Relaxed structures from a DFT study of O on C's site at the Si core of the basal 30° Shockley partial in SiC (P63mc)

They can include metastable forms and reference structures, such as a clean host or a free molecule. Learned potentials proposed many of the starting structures, and made any amorphous part.

The defect in the dipole's cell (C447OSi448), relaxed in r2SCAN:
896
Lattice="19.1785 -20.1684 -0.681 18.2296 20.1684 0.7312 0 0 12.3107" pbc="T T T"
C 20.725 -0.31 0.017
Si 11.87 0.265 0.048
Si 17.152 0.312 0.035
Si 20.828 -2.198 0.135
C 15.4 -0.329 0.09
C 17.26 -17.954 0.192
Si 20.831 -17.332 0.194
C 20.885 -15.442 0.249
C 20.9 -5.352 0.241
Si 19.109 -4.727 0.23
C 19.06 -2.832 0.161
C 24.452 -2.797 0.183
Si 15.495 -2.218 0.196
Si 26.239 -2.141 0.193
Si 27.712 0.602 0.197
C 15.548 -15.43 0.294
Si 19.111 -14.808 0.263
C 19.14 -12.913 0.294
C 24.501 -12.928 0.312
Si 15.584 -12.285 0.333
Si 20.925 -12.29 0.292
C 15.593 -10.4 0.331
C 20.932 -10.398 0.302
Si 17.37 -9.77 0.305
Si 22.714 -9.764 0.321
C 17.363 -7.877 0.286
C 22.707 -7.862 0.313
Si 15.584 -7.258 0.302
Si 20.92 -7.243 0.282
C 15.564 -5.373 0.274
Si 13.784 -4.753 0.315
Si 24.478 -4.695 0.273
C 13.745 -2.861 0.278
Si 10.25 -2.316 0.339
C 13.804 -12.898 0.375
C 10.257 -10.384 0.436
C 26.288 -10.407 0.379
Si 12.037 -9.769 0.384
Si 28.071 -9.772 0.443
C 12.033 -7.888 0.362
Si 10.253 -7.282 0.422
Si 26.284 -7.218 0.384
C 10.249 -5.41 0.424
C 26.282 -5.308 0.35
C 28.067 -7.86 0.464
Si 8.478 -4.782 0.497
Si 29.877 -4.681 0.511
C 8.486 -2.904 0.536
C 29.887 -2.742 0.532
C 31.657 -5.338 0.578
Si 4.995 -2.22 0.648
Si 8.665 0.248 0.591
C 3.216 -2.843 0.661
Si 31.704 -2.157 0.655
C 5.069 -0.327 0.746
C 31.753 -0.256 0.807
Si 3.32 0.313 0.773
Si 35.4 0.324 0.828
C 3.421 2.203 0.871
Si 7.049 2.786 0.936
Si 29.985 0.483 1.032
C 8.847 2.114 0.988
Si 33.73 2.85 0.969
C 7.089 4.684 0.994
Si 5.302 5.337 0.963
Si 7.112 7.857 1.037
C 30.207 2.341 1.107
Si 10.699 5.295 1.12
Si 32.014 5.38 1.086
C 10.691 7.209 1.12
Si 28.476 3.025 1.199
C 28.484 4.866 1.194
C 26.705 7.311 1.245
Si 12.474 7.851 1.202
Si 28.487 7.913 1.186
C 12.464 9.752 1.21
Si 24.926 10.403 1.234
C 24.928 12.284 1.227
Si 12.465 12.928 1.235
C 25.011 2.254 1.34
C 12.499 4.683 1.258
C 23.187 4.754 1.334
Si 16.081 5.349 1.329
Si 26.704 5.438 1.26
C 16.055 7.245 1.283
C 21.386 7.265 1.314
Si 17.83 7.876 1.305
Si 23.154 7.9 1.291
C 17.818 9.766 1.291
C 23.149 9.78 1.27
Si 14.247 10.391 1.256
Si 19.596 10.4 1.293
C 14.247 12.295 1.273
C 19.601 12.294 1.298
Si 17.825 12.916 1.304
Si 23.157 12.911 1.271
C 17.847 14.807 1.332
C 23.171 14.794 1.3
Si 16.075 15.441 1.327
Si 21.407 15.432 1.334
C 14.344 2.189 1.425
C 19.713 2.216 1.435
Si 12.527 2.785 1.355
Si 17.924 2.836 1.431
Si 23.234 2.864 1.387
C 17.87 4.726 1.362
Si 21.408 5.373 1.35
C 16.121 17.337 1.385
Si 17.912 17.966 1.407
C 23.375 -0.294 1.532
Si 19.818 0.32 1.539
Si 25.129 0.353 1.454
C 17.986 19.861 1.488
C 18.067 -0.321 1.578
Si 14.456 0.299 1.603
C 19.925 -17.958 1.717
Si 18.161 -17.327 1.738
C 16.398 -2.844 1.734
C 21.74 -2.82 1.695
Si 18.156 -2.209 1.688
Si 23.515 -2.178 1.688
C 12.666 -0.351 1.696
C 18.212 -15.437 1.797
Si 16.444 -14.801 1.832
Si 21.79 -14.816 1.797
C 21.818 -12.917 1.829
Si 18.251 -12.288 1.839
Si 23.606 -12.295 1.849
C 18.26 -10.4 1.843
Si 20.039 -9.767 1.838
C 20.032 -7.871 1.823
Si 18.249 -7.251 1.817
C 18.228 -5.363 1.781
C 23.584 -5.335 1.814
Si 16.444 -4.737 1.795
Si 21.786 -4.716 1.773
C 27.199 -2.716 1.816
Si 12.83 -2.233 1.81
C 16.47 -12.909 1.863
Si 12.926 -12.265 1.928
C 12.929 -10.39 1.915
C 23.609 -10.398 1.866
Si 14.704 -9.766 1.873
Si 25.393 -9.763 1.908
C 14.696 -7.876 1.851
C 25.387 -7.852 1.912
Si 12.914 -7.262 1.888
Si 23.598 -7.231 1.855
C 12.895 -5.376 1.87
Si 11.114 -4.755 1.947
Si 27.188 -4.652 1.895
Si 9.364 -9.768 1.984
C 9.362 -7.894 1.968
Si 7.588 -7.273 2.026
Si 28.965 -7.221 2.017
C 7.596 -5.397 2.047
C 28.973 -5.309 2.026
C 11.068 -2.829 1.952
Si 5.836 -4.748 2.105
Si 32.569 -4.709 2.137
Si 7.663 -2.258 2.117
Si 29.028 -2.124 2.124
C 5.874 -2.854 2.162
C 32.605 -2.806 2.191
Si 2.342 -2.207 2.21
Si 34.41 -2.193 2.245
C 7.824 -0.366 2.195
C 2.412 -0.312 2.288
C 34.482 -0.297 2.345
Si 0.657 0.32 2.308
Si 6.022 0.287 2.275
Si 32.711 0.347 2.381
C 6.123 2.174 2.443
Si 4.341 2.819 2.428
Si 27.592 0.588 2.496
C 32.838 2.234 2.507
C 4.393 4.712 2.486
C 29.227 -0.272 2.567
Si 9.781 2.726 2.619
Si 31.101 2.909 2.616
C 9.792 4.644 2.623
C 31.131 4.787 2.649
Si 8.001 5.307 2.557
C 8.008 7.219 2.581
Si 9.793 7.847 2.648
Si 29.373 5.445 2.723
C 29.377 7.316 2.721
C 9.787 9.752 2.671
Si 11.569 10.392 2.737
C 27.615 2.416 2.768
C 25.823 4.807 2.818
Si 13.398 5.328 2.799
C 13.377 7.229 2.757
C 24.041 7.289 2.83
Si 15.156 7.866 2.808
Si 20.495 7.886 2.85
Si 25.815 7.913 2.789
C 15.143 9.76 2.802
C 20.486 9.772 2.831
C 25.814 9.785 2.767
Si 16.924 10.396 2.826
Si 22.262 10.405 2.813
C 11.567 12.301 2.76
C 16.928 12.294 2.837
C 22.266 12.293 2.813
Si 15.148 12.919 2.822
Si 20.493 12.916 2.838
C 15.168 14.814 2.848
C 11.608 2.135 2.897
C 22.362 2.23 2.943
Si 25.846 2.937 2.856
C 15.194 4.713 2.869
C 20.531 4.736 2.901
Si 18.749 5.361 2.894
Si 24.052 5.405 2.858
C 18.723 7.255 2.852
C 20.513 14.803 2.866
Si 18.745 15.437 2.88
C 18.788 17.332 2.935
C 26.025 -0.251 3.048
C 17.043 2.206 2.98
Si 15.243 2.823 2.953
Si 20.583 2.847 2.961
C 15.409 -0.333 3.134
C 20.71 -0.311 3.096
Si 17.156 0.311 3.092
Si 22.46 0.335 3.052
C 19.055 -2.833 3.241
Si 20.821 -2.198 3.214
C 17.266 -17.954 3.268
Si 20.832 -17.333 3.269
C 20.885 -15.443 3.327
Si 19.111 -14.809 3.34
C 15.565 -5.373 3.349
C 20.898 -5.353 3.319
Si 19.107 -4.728 3.309
C 13.746 -2.865 3.335
C 24.446 -2.79 3.263
Si 15.496 -2.221 3.26
Si 26.228 -2.118 3.288
Si 11.794 0.255 3.297
C 15.553 -15.427 3.374
C 19.139 -12.913 3.372
C 24.499 -12.925 3.39
Si 15.587 -12.281 3.411
Si 20.924 -12.29 3.37
C 15.595 -10.398 3.406
C 20.932 -10.399 3.38
Si 17.371 -9.769 3.382
Si 22.713 -9.765 3.398
C 12.034 -7.888 3.439
C 17.364 -7.877 3.362
C 22.706 -7.864 3.39
Si 15.584 -7.258 3.38
Si 20.919 -7.244 3.36
C 26.281 -5.302 3.424
Si 13.785 -4.755 3.387
Si 24.478 -4.691 3.351
C 13.809 -12.887 3.46
C 10.256 -10.38 3.516
C 26.288 -10.407 3.456
Si 12.038 -9.769 3.461
Si 28.071 -9.771 3.518
C 28.067 -7.856 3.537
Si 10.253 -7.283 3.491
Si 26.284 -7.214 3.459
C 10.248 -5.412 3.495
Si 8.475 -4.788 3.586
Si 29.89 -4.696 3.601
C 8.473 -2.915 3.647
Si 10.229 -2.315 3.599
C 31.669 -5.347 3.654
C 3.216 -2.843 3.732
C 29.93 -2.8 3.655
Si 4.996 -2.22 3.717
Si 31.738 -2.178 3.751
C 5.078 -0.326 3.789
Si 3.323 0.312 3.83
Si 8.593 0.262 3.841
C 31.851 -0.284 3.928
Si 35.407 0.325 3.899
C 3.424 2.202 3.945
Si 30.099 0.37 4.042
Si 7.035 2.802 4.021
Si 33.74 2.852 4.046
Si 5.298 5.341 4.041
C 8.811 2.138 4.084
C 30.206 2.262 4.145
C 7.081 4.694 4.073
Si 7.111 7.857 4.114
C 10.219 -0.505 4.161
Si 10.701 5.295 4.194
Si 32.024 5.397 4.172
C 10.692 7.209 4.195
Si 28.479 2.961 4.273
C 12.505 4.687 4.329
C 28.49 4.83 4.274
Si 26.712 5.428 4.338
C 26.709 7.306 4.322
Si 12.474 7.85 4.279
Si 28.487 7.918 4.267
C 12.465 9.752 4.286
C 23.149 9.781 4.349
Si 14.248 10.39 4.333
Si 24.926 10.405 4.312
C 24.928 12.286 4.304
Si 12.471 12.924 4.312
Si 23.157 12.912 4.347
C 24.993 2.265 4.415
Si 12.54 2.795 4.426
C 17.868 4.725 4.441
C 23.182 4.758 4.412
Si 16.079 5.347 4.407
Si 21.406 5.375 4.428
C 16.054 7.245 4.36
C 21.384 7.267 4.392
Si 17.829 7.876 4.383
Si 23.153 7.901 4.37
C 17.818 9.766 4.368
Si 19.596 10.4 4.371
C 14.251 12.291 4.351
C 19.601 12.294 4.376
Si 17.825 12.916 4.381
C 17.847 14.807 4.409
C 23.172 14.795 4.373
Si 16.075 15.441 4.401
Si 21.407 15.433 4.408
Si 25.092 0.369 4.532
C 14.361 2.191 4.497
C 19.709 2.215 4.515
Si 17.92 2.835 4.511
Si 23.223 2.869 4.463
C 16.121 17.338 4.456
Si 17.913 17.966 4.482
C 23.352 -0.291 4.605
Si 19.805 0.32 4.62
C 17.99 19.861 4.562
C 18.048 -0.32 4.659
Si 14.541 0.297 4.665
C 19.93 -17.96 4.795
Si 18.164 -17.329 4.817
C 16.387 -2.841 4.813
C 21.734 -2.822 4.772
Si 18.148 -2.209 4.766
Si 23.504 -2.176 4.764
C 12.85 -0.366 4.753
C 18.214 -15.439 4.876
Si 16.446 -14.803 4.912
Si 21.787 -14.812 4.876
C 16.47 -12.91 4.942
C 21.816 -12.915 4.907
Si 18.251 -12.289 4.918
Si 23.605 -12.296 4.927
C 18.26 -10.4 4.921
C 23.609 -10.399 4.944
Si 20.039 -9.768 4.916
C 14.707 -7.89 4.929
C 20.03 -7.872 4.901
Si 18.247 -7.251 4.896
Si 23.597 -7.233 4.931
C 12.929 -5.416 4.948
C 18.224 -5.363 4.86
C 23.582 -5.338 4.889
Si 16.439 -4.736 4.873
Si 21.784 -4.718 4.851
C 27.196 -2.733 4.889
Si 12.876 -2.26 4.884
Si 12.926 -12.266 5.008
C 12.93 -10.39 4.995
Si 14.708 -9.773 4.951
Si 25.393 -9.764 4.985
C 9.364 -7.886 5.047
C 25.387 -7.852 4.987
Si 12.931 -7.283 4.966
Si 11.155 -4.835 5.021
Si 27.187 -4.661 4.97
C 11.169 -3.006 5.022
Si 9.365 -9.765 5.063
Si 7.587 -7.274 5.106
Si 28.964 -7.231 5.094
C 7.588 -5.402 5.127
C 28.971 -5.328 5.103
Si 5.826 -4.754 5.183
Si 32.581 -4.725 5.215
C 5.841 -2.868 5.241
Si 7.6 -2.25 5.199
Si 29.02 -2.143 5.19
C 32.635 -2.829 5.275
Si 2.349 -2.208 5.287
Si 34.43 -2.2 5.325
C 7.612 -0.357 5.295
C 2.431 -0.313 5.364
C 34.529 -0.306 5.428
Si 0.667 0.318 5.385
Si 5.925 0.303 5.366
C 29.153 -0.258 5.517
Si 32.781 0.335 5.456
C 6.098 2.188 5.523
Si 4.33 2.831 5.508
C 32.851 2.225 5.58
C 4.386 4.719 5.564
Si 8.002 5.308 5.633
Si 9.8 2.739 5.686
Si 31.103 2.879 5.663
C 9.798 4.651 5.7
C 31.13 4.764 5.713
C 8.008 7.219 5.659
Si 9.793 7.845 5.725
C 9.787 9.751 5.747
C 27.591 2.384 5.806
Si 29.376 5.435 5.789
C 13.376 7.227 5.835
C 29.379 7.309 5.796
C 25.816 9.785 5.845
Si 11.57 10.389 5.814
C 11.569 12.297 5.836
C 10.244 -0.514 5.901
Si 25.837 2.934 5.921
C 15.193 4.712 5.949
C 25.823 4.804 5.894
Si 13.396 5.324 5.879
Si 24.052 5.404 5.935
C 18.723 7.255 5.929
C 24.042 7.288 5.907
Si 15.155 7.864 5.886
Si 20.495 7.885 5.928
Si 25.818 7.91 5.866
C 15.144 9.757 5.879
C 20.486 9.772 5.909
Si 16.926 10.393 5.904
Si 22.262 10.405 5.892
C 16.931 12.29 5.915
C 22.267 12.294 5.891
Si 15.152 12.914 5.899
Si 20.494 12.917 5.915
C 15.177 14.806 5.926
C 20.515 14.804 5.943
C 11.639 2.154 5.956
C 22.362 2.23 6.023
Si 15.24 2.822 6.034
Si 20.583 2.847 6.04
C 20.531 4.736 5.979
Si 18.749 5.361 5.972
Si 18.747 15.438 5.957
C 18.792 17.333 6.011
C 25.945 -0.286 6.063
Si 22.456 0.335 6.13
Si 27.585 0.561 6.144
C 17.041 2.206 6.063
C 15.401 -0.329 6.246
C 20.709 -0.312 6.176
Si 11.87 0.265 6.204
Si 17.153 0.311 6.192
C 17.268 -17.958 6.349
Si 20.831 -17.334 6.35
C 19.054 -2.834 6.317
C 24.432 -2.804 6.338
Si 20.819 -2.2 6.292
Si 26.207 -2.141 6.347
C 20.885 -15.443 6.405
Si 19.112 -14.809 6.419
Si 20.924 -12.291 6.448
C 17.363 -7.878 6.442
Si 20.919 -7.245 6.438
C 15.564 -5.373 6.43
C 20.898 -5.354 6.397
Si 19.107 -4.728 6.386
Si 24.472 -4.7 6.427
C 13.745 -2.861 6.434
Si 15.495 -2.218 6.351
C 15.551 -15.435 6.454
C 13.805 -12.906 6.538
C 19.14 -12.914 6.451
C 24.5 -12.93 6.467
Si 15.584 -12.288 6.491
C 15.592 -10.403 6.487
C 20.932 -10.399 6.458
C 26.287 -10.409 6.533
Si 12.036 -9.77 6.541
Si 17.369 -9.771 6.461
Si 22.713 -9.765 6.476
C 12.033 -7.888 6.518
C 22.706 -7.864 6.468
Si 15.584 -7.258 6.458
Si 26.283 -7.219 6.535
C 26.279 -5.308 6.5
Si 13.784 -4.753 6.47
Si 10.25 -2.316 6.494
C 10.257 -10.386 6.594
Si 28.069 -9.776 6.595
C 28.064 -7.867 6.614
Si 10.252 -7.282 6.579
C 10.249 -5.41 6.58
C 31.674 -5.359 6.73
Si 8.478 -4.782 6.653
Si 29.895 -4.713 6.666
C 8.486 -2.904 6.691
C 29.945 -2.819 6.707
Si 8.665 0.248 6.747
C 3.214 -2.843 6.816
Si 4.994 -2.221 6.803
Si 31.755 -2.198 6.815
C 5.068 -0.327 6.902
Si 3.318 0.312 6.929
C 31.89 -0.302 6.966
Si 30.157 0.347 7.012
Si 35.421 0.32 6.983
C 3.421 2.202 7.027
C 8.847 2.114 7.144
Si 7.049 2.786 7.092
Si 33.739 2.845 7.125
C 7.089 4.683 7.149
Si 5.301 5.336 7.118
C 30.208 2.243 7.194
Si 32.016 5.37 7.249
Si 7.111 7.856 7.192
Si 28.484 2.972 7.322
C 28.493 4.829 7.34
Si 10.699 5.294 7.275
C 10.691 7.209 7.274
Si 28.489 7.909 7.344
C 12.5 4.682 7.413
Si 26.712 5.423 7.413
C 16.055 7.244 7.437
C 26.71 7.301 7.399
Si 12.474 7.849 7.357
Si 23.155 7.898 7.448
C 12.465 9.749 7.363
C 17.819 9.764 7.446
C 23.149 9.778 7.427
Si 14.25 10.386 7.411
Si 19.597 10.399 7.449
Si 24.926 10.402 7.391
C 14.254 12.287 7.428
C 24.927 12.284 7.383
Si 12.473 12.915 7.389
Si 23.157 12.911 7.427
C 25.004 2.251 7.492
Si 12.527 2.785 7.51
Si 23.23 2.864 7.542
C 17.869 4.725 7.518
C 23.186 4.753 7.489
Si 16.081 5.348 7.484
Si 21.408 5.372 7.506
C 21.386 7.265 7.47
Si 17.83 7.875 7.46
C 19.603 12.293 7.454
Si 17.827 12.914 7.459
C 17.851 14.804 7.486
C 23.171 14.794 7.456
Si 16.08 15.436 7.48
Si 21.407 15.432 7.489
C 16.131 17.332 7.538
Si 25.083 0.349 7.611
C 14.344 2.189 7.58
C 19.713 2.215 7.594
Si 17.924 2.836 7.589
Si 17.919 17.963 7.562
C 18 19.858 7.644
C 18.067 -0.321 7.738
C 23.351 -0.299 7.694
Si 19.816 0.32 7.702
Si 18.155 -2.209 7.845
Si 23.504 -2.185 7.845
Si 14.457 0.299 7.759
C 19.926 -17.96 7.875
Si 18.162 -17.33 7.897
C 18.228 -5.364 7.938
Si 21.783 -4.719 7.929
C 16.398 -2.845 7.891
C 21.733 -2.824 7.851
C 12.666 -0.351 7.851
C 18.213 -15.44 7.954
Si 16.445 -14.806 7.99
Si 21.791 -14.816 7.953
C 16.471 -12.913 8.019
C 21.818 -12.918 7.984
Si 18.251 -12.29 7.995
Si 23.605 -12.297 8.004
C 18.26 -10.401 7.998
C 23.609 -10.4 8.021
Si 14.702 -9.77 8.029
Si 20.039 -9.768 7.994
C 14.695 -7.879 8.006
C 20.031 -7.872 7.979
Si 12.914 -7.263 8.044
Si 18.249 -7.252 7.974
Si 23.597 -7.235 8.01
C 12.895 -5.377 8.026
C 23.581 -5.339 7.968
Si 16.444 -4.738 7.951
Si 27.19 -4.67 8.042
C 27.209 -2.736 7.953
Si 12.831 -2.233 7.965
Si 12.923 -12.274 8.084
C 12.927 -10.396 8.071
Si 9.364 -9.771 8.139
Si 25.393 -9.766 8.062
C 9.361 -7.895 8.123
C 25.387 -7.856 8.064
Si 11.114 -4.755 8.102
C 11.068 -2.829 8.108
Si 7.588 -7.273 8.182
Si 28.963 -7.243 8.167
C 7.596 -5.398 8.202
C 28.972 -5.346 8.169
Si 29.058 -2.184 8.231
Si 5.836 -4.748 8.26
Si 32.584 -4.736 8.292
C 5.873 -2.854 8.317
C 32.639 -2.839 8.35
Si 7.663 -2.258 8.272
Si 2.342 -2.208 8.367
Si 34.433 -2.206 8.403
C 7.824 -0.366 8.35
C 2.413 -0.313 8.446
Si 6.021 0.287 8.431
C 29.297 -0.315 8.491
C 34.522 -0.312 8.508
Si 0.659 0.318 8.469
Si 32.769 0.318 8.535
Si 27.65 0.539 8.491
C 6.123 2.174 8.598
Si 4.341 2.819 8.583
C 4.393 4.711 8.642
C 32.843 2.208 8.66
Si 31.086 2.832 8.749
Si 8.001 5.307 8.712
C 8.008 7.218 8.736
Si 9.781 2.726 8.774
C 9.792 4.644 8.778
C 31.119 4.729 8.798
Si 9.793 7.845 8.803
C 9.787 9.749 8.826
C 27.632 2.355 8.886
Si 29.368 5.412 8.874
C 13.377 7.228 8.912
C 29.377 7.293 8.875
Si 25.819 7.904 8.944
C 25.815 9.779 8.922
Si 11.57 10.385 8.892
C 11.57 12.291 8.914
Si 25.863 2.913 9
C 15.194 4.712 9.024
C 25.834 4.788 8.969
Si 13.398 5.327 8.954
Si 18.75 5.36 9.05
Si 24.06 5.395 9.012
C 18.723 7.254 9.007
C 24.046 7.282 8.985
Si 15.156 7.863 8.964
Si 20.496 7.884 9.006
C 15.145 9.755 8.957
C 20.486 9.771 8.987
Si 16.927 10.392 8.982
Si 22.262 10.404 8.969
C 16.933 12.289 8.993
C 22.266 12.292 8.969
Si 15.154 12.91 8.977
Si 20.494 12.915 8.994
C 15.18 14.802 9.004
C 20.514 14.802 9.022
Si 18.746 15.436 9.037
C 11.608 2.135 9.052
C 17.043 2.206 9.136
C 22.369 2.228 9.102
Si 15.243 2.823 9.108
Si 20.587 2.846 9.119
C 20.533 4.735 9.057
C 18.789 17.33 9.093
C 26.08 -0.259 9.152
Si 17.156 0.311 9.25
Si 22.471 0.334 9.221
C 15.409 -0.333 9.291
C 20.718 -0.311 9.261
C 17.262 -17.958 9.427
Si 20.832 -17.334 9.426
C 19.057 -2.832 9.398
C 24.452 -2.794 9.41
Si 15.496 -2.221 9.417
Si 20.824 -2.199 9.373
Si 26.239 -2.133 9.422
C 15.549 -15.436 9.528
C 20.886 -15.443 9.483
Si 19.112 -14.809 9.496
C 19.14 -12.914 9.528
C 24.499 -12.926 9.545
Si 20.925 -12.29 9.525
C 20.932 -10.399 9.535
Si 17.369 -9.771 9.538
C 17.363 -7.878 9.518
C 22.706 -7.864 9.547
Si 15.584 -7.259 9.535
Si 20.919 -7.244 9.517
C 15.565 -5.374 9.505
C 20.899 -5.353 9.477
Si 13.785 -4.756 9.543
Si 19.108 -4.728 9.465
Si 24.479 -4.696 9.502
C 13.746 -2.865 9.491
Si 11.794 0.255 9.452
C 13.805 -12.906 9.61
Si 15.584 -12.288 9.565
C 15.592 -10.403 9.561
C 26.287 -10.408 9.611
Si 12.036 -9.771 9.615
Si 22.714 -9.765 9.554
C 12.033 -7.889 9.594
Si 10.252 -7.283 9.646
Si 26.283 -7.224 9.611
C 26.279 -5.316 9.572
C 10.256 -10.386 9.669
Si 28.071 -9.775 9.675
C 28.067 -7.864 9.694
C 10.248 -5.413 9.65
Si 8.475 -4.788 9.742
Si 29.9 -4.751 9.728
C 31.68 -5.371 9.809
C 8.473 -2.915 9.802
C 29.954 -2.883 9.752
Si 10.229 -2.315 9.754
C 3.216 -2.843 9.889
Si 4.996 -2.22 9.873
Si 31.754 -2.221 9.89
C 5.078 -0.326 9.946
Si 3.323 0.312 9.987
Si 8.593 0.262 9.996
Si 30.122 0.261 10.02
C 31.863 -0.326 10.054
Si 35.406 0.32 10.069
C 3.424 2.201 10.102
C 8.812 2.138 10.24
Si 7.035 2.801 10.177
Si 33.732 2.844 10.203
C 7.081 4.693 10.228
Si 5.298 5.341 10.197
C 10.218 -0.505 10.316
C 30.184 2.151 10.312
Si 10.701 5.294 10.35
Si 32.014 5.37 10.322
Si 7.111 7.856 10.27
Si 28.476 2.902 10.422
C 28.49 4.787 10.424
C 10.691 7.208 10.351
Si 12.474 7.849 10.435
Si 28.487 7.909 10.419
C 12.466 9.749 10.442
C 12.505 4.687 10.484
Si 26.716 5.41 10.492
C 16.054 7.244 10.516
C 21.387 7.264 10.547
C 26.712 7.293 10.477
Si 17.83 7.875 10.539
Si 23.156 7.897 10.524
C 17.818 9.764 10.524
C 23.15 9.778 10.503
Si 14.251 10.384 10.489
Si 19.597 10.399 10.527
Si 24.926 10.403 10.466
C 14.257 12.283 10.506
C 19.602 12.293 10.532
C 24.928 12.285 10.459
Si 12.477 12.908 10.467
Si 17.826 12.914 10.537
Si 23.157 12.911 10.503
C 23.172 14.794 10.529
C 25.024 2.257 10.569
Si 12.54 2.795 10.582
Si 23.243 2.861 10.618
C 17.869 4.724 10.596
C 23.19 4.751 10.566
Si 16.08 5.347 10.563
Si 21.411 5.371 10.583
C 17.849 14.804 10.566
Si 16.077 15.436 10.561
Si 21.407 15.432 10.565
C 16.124 17.333 10.622
Si 17.915 17.963 10.643
Si 25.18 0.364 10.682
C 14.36 2.191 10.652
C 19.712 2.215 10.671
Si 17.922 2.834 10.666
C 17.99 19.859 10.727
C 18.051 -0.319 10.816
C 23.41 -0.288 10.764
Si 14.54 0.298 10.821
Si 19.81 0.32 10.779
C 21.747 -2.818 10.927
Si 18.15 -2.208 10.923
Si 23.524 -2.175 10.92
C 12.85 -0.366 10.908
C 19.928 -17.96 10.952
Si 18.162 -17.329 10.974
C 18.213 -15.439 11.03
Si 21.788 -14.812 11.031
C 18.225 -5.362 11.015
C 23.586 -5.336 11.045
Si 16.439 -4.736 11.029
Si 21.789 -4.715 11.006
C 16.388 -2.841 10.969
C 27.188 -2.772 11.027
Si 12.876 -2.26 11.039
O 29.09 -0.62 11.014
Si 16.443 -14.804 11.066
C 16.469 -12.911 11.096
C 21.816 -12.915 11.062
Si 18.251 -12.289 11.072
Si 23.605 -12.296 11.083
C 12.928 -10.393 11.147
C 18.259 -10.401 11.076
C 23.61 -10.399 11.1
Si 14.707 -9.774 11.106
Si 20.038 -9.768 11.072
Si 25.394 -9.764 11.141
C 14.706 -7.891 11.084
C 20.03 -7.871 11.057
C 25.389 -7.852 11.144
Si 12.931 -7.283 11.121
Si 18.247 -7.251 11.051
Si 23.599 -7.232 11.088
C 12.929 -5.416 11.103
Si 27.177 -4.686 11.119
Si 12.923 -12.27 11.157
Si 9.365 -9.766 11.216
C 9.364 -7.887 11.201
Si 11.155 -4.835 11.176
C 11.169 -3.006 11.177
Si 29.004 -2.272 11.211
Si 7.587 -7.275 11.26
Si 28.965 -7.235 11.252
C 7.589 -5.402 11.282
C 28.972 -5.33 11.254
Si 5.827 -4.754 11.339
Si 32.575 -4.725 11.376
C 5.841 -2.868 11.397
C 32.619 -2.826 11.44
Si 2.349 -2.208 11.444
Si 7.6 -2.25 11.354
Si 34.417 -2.2 11.485
C 7.613 -0.357 11.45
C 2.43 -0.313 11.522
Si 0.665 0.318 11.545
Si 5.926 0.303 11.522
C 34.491 -0.304 11.592
Si 32.725 0.335 11.62
C 6.099 2.188 11.678
C 32.834 2.221 11.736
Si 4.331 2.831 11.663
C 4.387 4.72 11.72
Si 9.8 2.739 11.842
Si 31.081 2.852 11.834
Si 8.002 5.308 11.789
C 8.008 7.219 11.814
C 9.797 4.651 11.856
C 31.12 4.747 11.863
Si 29.369 5.426 11.939
C 29.377 7.302 11.946
Si 9.793 7.845 11.881
C 9.787 9.751 11.905
C 27.611 2.379 11.992
Si 13.396 5.324 12.035
C 13.376 7.227 11.992
Si 15.155 7.863 12.043
Si 25.818 7.909 12.019
C 15.144 9.757 12.037
C 25.816 9.784 11.997
Si 11.57 10.388 11.971
Si 22.262 10.405 12.046
C 11.569 12.295 11.993
C 22.267 12.294 12.046
C 10.244 -0.514 12.056
C 11.639 2.154 12.112
Si 25.853 2.925 12.086
C 15.193 4.712 12.105
C 20.534 4.735 12.133
C 25.826 4.799 12.052
Si 18.751 5.36 12.127
Si 24.056 5.401 12.09
C 18.724 7.255 12.085
C 24.043 7.286 12.062
Si 20.496 7.884 12.083
C 20.487 9.771 12.065
Si 16.925 10.393 12.06
C 16.93 12.291 12.071
Si 15.15 12.914 12.055
Si 20.494 12.916 12.071
C 15.173 14.807 12.083
C 20.515 14.804 12.1
Si 18.746 15.437 12.115
C 26.067 -0.287 12.225
C 17.04 2.206 12.217
C 22.373 2.229 12.175
Si 15.24 2.822 12.189
Si 20.589 2.846 12.193
C 18.792 17.332 12.171
Si 22.483 0.334 12.282
